Relaxed crystal structures

Rb2Zn2O3 (C2/m), relaxed in r2SCAN:
{"group": "C2/m", "cell": {"a": 11.264, "b": 3.442, "c": 7.131, "beta": 123.92}, "sites": [["Rb", "4i", 0.4325, 0, 0.6532], ["Zn", "4i", 0.1906, 0, 0.0757], ["O", "2a", 0, 0, 0], ["O", "4i", 0.2011, 0, 0.7911]]}

Ag2CdO4 (P-1), relaxed in r2SCAN:
{"group": "P-1", "cell": {"a": 3.576, "b": 5.76, "c": 5.497, "alpha": 76.73, "beta": 84.7, "gamma": 70.47}, "sites": [["Cd", "1a", 0, 0, 0], ["Ag", "1f", 0.5, 0, 0.5], ["Ag", "1h", 0.5, 0.5, 0.5], ["O", "2i", 0.5521, 0.8004, 0.2339], ["O", "2i", 0.769, 0.2354, 0.3011]]}
